Relaxed surfaces of Ag3HfF7 (Cm)

Miller indices refer to the conventional cell with roughly a = 7.8 Å, b = 8.0 Å, c = 6.4 Å, beta = 120.7°. A slab's termination, or an adsorbate's site, needn't be the most stable one. Unless it was free, the lattice is the bulk crystal's, which may come from another functional.

A (110) slab (18 Ag, 42 F and 6 Hf atoms), relaxed in r2SCAN+rVV10 with the first 28 atoms held:
66
Lattice="6.5851 0 0 1.434 9.3692 0 0 0 29.937" pbc="T T F"
F 3.884 0.308 12.477
F 2.984 2.638 12.483
F 1.309 4.992 12.477
F 6.994 7.322 12.483
Ag 0.628 2.673 12.833
Ag 4.637 7.357 12.833
F 5.019 3.349 13.683
F 2.443 8.033 13.683
Hf 3.943 1.618 14.025
Hf 1.368 6.302 14.025
F 5.894 0.938 14.064
F 3.319 5.623 14.064
F 2.039 1.887 14.67
F 6.048 6.572 14.67
F 1.072 4.56 15.031
F 5.081 9.244 15.031
Ag 0.798 0.047 15.692
Ag 4.807 4.732 15.692
F 4.313 2.291 15.943
F 1.738 6.976 15.943
Ag 2.305 3.628 16.74
Ag 6.315 8.313 16.74
F 1.372 1.537 17.46
F 6.281 3.892 17.454
F 5.382 6.222 17.46
F 3.706 8.577 17.454
Ag 5.601 1.573 17.81
Ag 3.025 6.257 17.81
F 2.439 6.353 7.424
F 4.619 3.712 7.582
F 5.618 1.328 7.708
Ag 2.385 3.901 8.009
F 3.489 8.999 8.295
Ag 5.812 9.032 8.633
F 6.793 4.496 8.654
Hf 5.696 2.821 9.018
Hf 2.946 7.251 9.05
F 4.894 6.765 9.067
F 1.058 2.177 9.227
F 7.685 7.847 9.562
F 3.822 3.057 9.844
F 2.609 5.626 10.176
F 5.402 1.138 10.279
Ag 2.575 1.14 10.563
Ag 6.471 5.895 10.618
F 3.433 8.116 10.917
F 6.05 3.562 10.983
Ag 4.02 4.687 11.749
Ag 0.074 0.04 11.761
F 7.451 6.925 18.565
F 3.408 2.219 18.688
Hf 2.326 0.506 19.006
Hf 6.338 5.234 18.972
F 5.683 9.167 19.072
F 1.657 4.513 19.163
F 4.388 5.306 19.55
F 0.423 0.825 19.745
F 6.011 3.451 20.024
F 3.339 8.099 19.989
Ag 7.316 8.298 20.55
F 6.608 6.052 20.831
F 2.733 1.102 20.933
Ag 3.882 3.273 20.854
Ag 2.669 6.263 21.058
Ag 1.175 2.909 21.311
F 2.516 4.451 22.279

A (110) slab (18 Ag, 42 F and 6 Hf atoms), relaxed in r2SCAN+rVV10 with the first 24 atoms held:
66
Lattice="6.5851 0 0 1.434 9.3692 0 0 0 29.9304" pbc="T T F"
Ag 2.305 3.628 12.477
Ag 6.315 8.313 12.477
F 1.372 1.537 13.197
F 6.281 3.892 13.191
F 5.382 6.222 13.197
F 3.706 8.577 13.191
Ag 5.601 1.573 13.547
Ag 3.025 6.257 13.547
F 3.406 2.249 14.397
F 7.416 6.933 14.397
Hf 2.331 0.518 14.739
Hf 6.341 5.202 14.739
F 1.707 4.522 14.778
F 5.716 9.207 14.778
F 0.426 0.787 15.384
F 4.436 5.472 15.384
F 6.045 3.46 15.745
F 3.469 8.144 15.745
Ag 3.195 3.632 16.406
Ag 7.204 8.316 16.406
F 2.701 1.191 16.657
F 6.71 5.876 16.657
Ag 0.693 2.528 17.454
Ag 4.702 7.213 17.454
Ag 0.153 0.255 8.028
F 4.483 0.446 8.146
F 7.129 7.325 8.215
F 1.251 4.859 8.334
F 2.2 1.256 8.37
Ag 4.844 7.564 8.701
Ag 6.903 2.911 9.133
F 4.527 3.157 9.067
F 2.667 7.928 9.333
Hf 3.727 1.472 9.747
Hf 1.456 6.27 9.715
F 3.351 5.571 9.904
F 5.727 0.966 10.239
F 6.182 6.708 10.481
F 1.986 2.107 10.618
F 4.829 9.144 10.778
F 0.964 4.635 10.881
Ag 4.946 4.666 11.277
Ag 2.258 9.356 11.425
F 4.233 2.33 11.645
F 1.841 7.012 11.658
F 6.367 0.457 18.203
F 3.765 5.192 18.174
F 2.037 7.475 18.281
Ag 4.014 0.414 18.383
Ag 1.39 5.101 18.385
F 4.314 2.79 18.583
F 5.86 5.87 19.246
F 1.841 1.182 19.315
F 4.109 8.15 19.816
Hf 2.199 8.83 19.757
F 6.463 3.423 19.933
Hf 4.628 4.347 19.852
F 2.649 4.56 20.309
F 6.824 9.268 20.397
F 1.756 7.286 20.923
Ag 1.854 2.62 21.213
F 4.217 2.832 21.289
Ag 5.975 7.28 21.28
F 4.955 5.296 21.598
F 1.106 0.375 21.652
Ag 5.922 1.69 21.913

A (110) slab (30 Ag, 70 F and 10 Hf atoms), relaxed in r2SCAN+rVV10 with the first 24 atoms held:
110
Lattice="6.5851 0 0 1.434 9.3692 0 0 0 39.8841" pbc="T T F"
Ag 0.693 2.528 17.454
Ag 4.702 7.213 17.454
F 6.345 0.437 18.174
F 4.669 2.792 18.168
F 3.769 5.122 18.174
F 2.093 7.477 18.168
Ag 3.988 0.472 18.524
Ag 1.413 5.157 18.524
F 1.794 1.148 19.374
F 5.804 5.833 19.374
Hf 4.728 4.102 19.716
Hf 2.153 8.787 19.716
F 6.679 3.422 19.755
F 4.104 8.107 19.755
F 2.823 4.371 20.361
F 6.833 9.056 20.361
F 4.432 2.359 20.722
F 1.857 7.044 20.722
Ag 1.582 2.532 21.383
Ag 5.592 7.216 21.383
F 1.088 0.091 21.634
F 5.098 4.776 21.634
Ag 5.665 1.428 22.43
Ag 3.09 6.112 22.43
F 4.531 0.353 7.883
Ag 0.212 0.009 7.988
F 7.184 7.076 8.262
F 2.201 1.002 8.561
F 1.231 4.578 8.712
Ag 4.984 7.391 8.685
F 4.974 2.772 8.97
F 2.827 7.615 9.088
Hf 3.927 1.187 9.632
Ag 0.491 2.623 9.771
Hf 1.563 6.155 9.848
F 6.973 9.312 10.136
F 3.429 5.421 10.16
F 2.6 2.498 10.486
F 6.21 6.46 10.496
F 4.536 9.158 10.838
Ag 5.205 4.389 11.213
Ag 0.836 0.251 11.409
F 4.812 1.949 11.423
F 1.202 4.737 11.368
F 1.856 7.29 11.572
Ag 6.179 8.143 12.366
Ag 2.833 3.62 12.581
F 5.261 6.032 13.131
F 1.552 1.588 13.168
F 3.737 8.566 13.326
F 6.003 3.671 13.379
Ag 5.643 1.3 13.458
Ag 2.945 6.292 13.472
F 7.312 6.876 14.279
F 3.549 2.254 14.449
F 1.622 4.467 14.723
Hf 6.262 5.15 14.718
Hf 2.382 0.575 14.778
F 5.727 9.2 14.908
F 0.455 0.914 15.35
F 4.412 5.615 15.445
F 5.953 3.559 15.939
F 3.404 8.277 15.886
Ag 7.338 8.275 16.319
Ag 3.174 3.719 16.36
F 6.754 5.921 16.622
F 2.701 1.299 16.704
F 2.197 3.978 23.13
F 6.103 8.697 23.127
F 3.032 1.636 23.244
F 7.398 6.499 23.35
Ag 3.633 8.695 23.418
Ag 6.418 4.174 23.468
F 0.1 0.044 24.404
F 4.136 4.831 24.356
F 5.125 2.388 24.693
Hf 3.191 3.03 24.687
Hf 6.879 7.8 24.803
F 4.856 7.853 25.101
F 1.281 3.43 25.357
F 6.429 6.039 25.735
F 2.111 7.242 25.654
F 2.765 1.347 25.818
Ag 0.33 1.479 26.359
F 3.641 3.678 26.596
Ag 4.1 6.078 26.573
F 6.75 8.823 26.583
Ag 1.431 5.077 27.127
Ag 2.187 8.386 27.818
Ag 3.612 0.609 27.878
F 5.813 1.848 28.405
F 1.494 3.106 28.396
F 5.497 5.269 28.434
F 4.332 7.496 28.598
Ag 3.803 3.511 28.903
F 1.126 6.481 28.946
F 1.539 0.714 29.224
F 6.532 8.62 29.4
Hf 5.823 6.724 29.853
Hf 0.418 2.359 30.004
F 6.968 4.366 30.443
F 5.102 2.731 30.673
Ag 3.792 0.848 30.789
Ag 2.422 5.222 30.78
Ag 2.399 8.109 30.786
F 4.55 5.527 30.866
F 2.212 2.635 30.951
F 4.687 8.028 31.082
F 0.147 0.904 31.34
F 7.098 6.854 31.417

A (010) slab (15 Ag, 35 F and 5 Hf atoms), relaxed in r2SCAN+rVV10 with the first 17 atoms held:
55
Lattice="6.1662 0 0 -2.3977 6.7051 0 0 0 33.1259" pbc="T T F"
F 4.032 5.838 14.252
Ag 4.323 3.484 14.43
F 4.644 1.06 14.486
F 0.362 4.413 14.927
Ag 2.439 0.131 14.983
F 2.148 2.486 15.161
Ag -0.027 0.147 16.563
F -0.121 2.449 16.563
Hf 1.396 3.804 16.563
F 3.41 4.265 16.563
F 1.547 5.881 16.563
F 2.148 2.486 17.965
Ag 2.439 0.131 18.143
F 0.362 4.413 18.199
F 4.644 1.06 18.64
Ag 4.323 3.484 18.696
F 4.032 5.838 18.874
F 2.092 2.375 7.601
F 0.214 4.592 7.57
Ag 2.346 0.209 7.813
Hf 1.409 3.743 8.953
F 3.378 4.295 8.998
F -0.037 2.287 9.055
F 1.589 5.91 9.087
Ag 6.151 0.039 9.305
F 2.212 2.438 10.402
F 0.413 4.328 10.637
Ag 2.496 0.032 10.808
Ag 4.352 3.407 11.062
F 4.699 0.992 11.173
F 4.068 5.754 11.543
Ag 1.862 3.481 12.742
F 1.521 0.938 12.834
F -0.378 2.525 12.812
F 1.741 5.806 12.839
Hf 5.679 0.446 12.863
Hf 5.679 0.446 20.263
F 1.521 0.938 20.292
F -0.378 2.525 20.314
F 1.741 5.806 20.287
Ag 1.862 3.481 20.384
F 4.068 5.754 21.583
F 4.699 0.992 21.953
Ag 4.352 3.407 22.064
Ag 2.496 0.032 22.318
F 0.413 4.328 22.489
F 2.212 2.438 22.724
Ag 6.151 0.039 23.821
F 1.589 5.91 24.039
F -0.037 2.287 24.071
F 3.378 4.295 24.128
Hf 1.409 3.743 24.173
Ag 2.346 0.209 25.313
F 2.092 2.375 25.525
F 0.214 4.592 25.555
